Relaxed structures: Pm-3m FeNi3(100) on Fm-3m Th(100)

1 cell of FeNi3(100) on 1 of Th(100), with [001] along [011]; the film is strained by +1.3% and +1.3% in the plane and −1.5% along its normal. The learned potential PET-MAD placed the film on the substrate, for up to three pairs of terminations. DFT then relaxed up to 6 Å on each side of the interface, with the rest of the substrate held and the rest of the film rigid, and the same atoms of each slab alone.

The interface (4 Fe, 12 Ni and 5 Th atoms), relaxed in r2SCAN+rVV10:
21
Lattice="3.551 0 0 0 3.551 0 0 0 38.4" pbc="T T F"
Th 0.003 0.007 7.301
Th 1.776 1.78 9.618
Th 0 0 11.969
Th 1.779 1.777 14.388
Th 0.01 0.002 16.962
Ni 1.782 0.004 19.075
Ni 0.006 1.779 19.075
Fe 1.782 1.779 20.748
Ni 0.006 0.004 20.794
Ni 1.782 0.004 22.492
Ni 0.006 1.779 22.492
Ni 0.006 0.004 24.209
Fe 1.782 1.779 24.209
Ni 1.782 0.004 25.936
Ni 0.006 1.779 25.936
Ni 0.006 0.004 27.663
Fe 1.782 1.779 27.663
Ni 1.782 0.004 29.39
Ni 0.006 1.779 29.39
Ni 0.006 0.004 31.116
Fe 1.782 1.779 31.116

The strained slab of Pm-3m FeNi3(100) alone (4 Fe and 12 Ni atoms), relaxed in r2SCAN+rVV10:
16
Lattice="3.551 0 0 0 3.551 0 0 0 25.6" pbc="T T F"
Ni 1.782 0.004 6.823
Ni 0.007 1.779 6.823
Fe 1.782 1.779 8.443
Ni 0.007 0.004 8.485
Ni 1.782 0.004 10.213
Ni 0.007 1.779 10.213
Ni 0.007 0.004 11.937
Fe 1.782 1.779 11.937
Ni 1.782 0.004 13.663
Ni 0.007 1.779 13.663
Ni 0.007 0.004 15.39
Fe 1.782 1.779 15.39
Ni 1.782 0.004 17.117
Ni 0.007 1.779 17.117
Ni 0.007 0.004 18.844
Fe 1.782 1.779 18.844

The interface (4 Fe, 12 Ni and 5 Th atoms), relaxed in r2SCAN+rVV10:
21
Lattice="3.551 0 0 0 3.551 0 0 0 38.4" pbc="T T F"
Th 0.003 0.007 7.288
Th 1.776 1.78 9.605
Th 0 0 11.956
Th 1.813 1.778 14.37
Th 0.116 0.005 16.899
Ni 1.428 0.009 19.227
Fe 3.143 1.784 19.192
Ni 3.217 0.009 20.913
Ni 1.421 1.785 20.91
Ni 1.44 0.009 22.629
Fe 3.21 1.785 22.625
Ni 3.215 0.009 24.35
Ni 1.44 1.785 24.35
Ni 1.44 0.009 26.077
Fe 3.215 1.785 26.077
Ni 3.215 0.009 27.804
Ni 1.44 1.785 27.804
Ni 1.44 0.009 29.531
Fe 3.215 1.785 29.531
Ni 3.215 0.009 31.257
Ni 1.44 1.785 31.257

The strained slab of Pm-3m FeNi3(100) alone (4 Fe and 12 Ni atoms), relaxed in r2SCAN+rVV10:
16
Lattice="3.551 0 0 0 3.551 0 0 0 25.6" pbc="T T F"
Fe 3.268 1.793 6.73
Ni 1.493 0.017 6.838
Ni 3.268 0.017 8.478
Ni 1.493 1.792 8.478
Ni 1.493 0.017 10.215
Fe 3.268 1.792 10.203
Ni 3.268 0.017 11.937
Ni 1.493 1.792 11.937
Ni 1.493 0.017 13.663
Fe 3.268 1.792 13.663
Ni 3.268 0.017 15.39
Ni 1.493 1.792 15.39
Ni 1.493 0.017 17.117
Fe 3.268 1.792 17.117
Ni 3.268 0.017 18.844
Ni 1.493 1.792 18.844
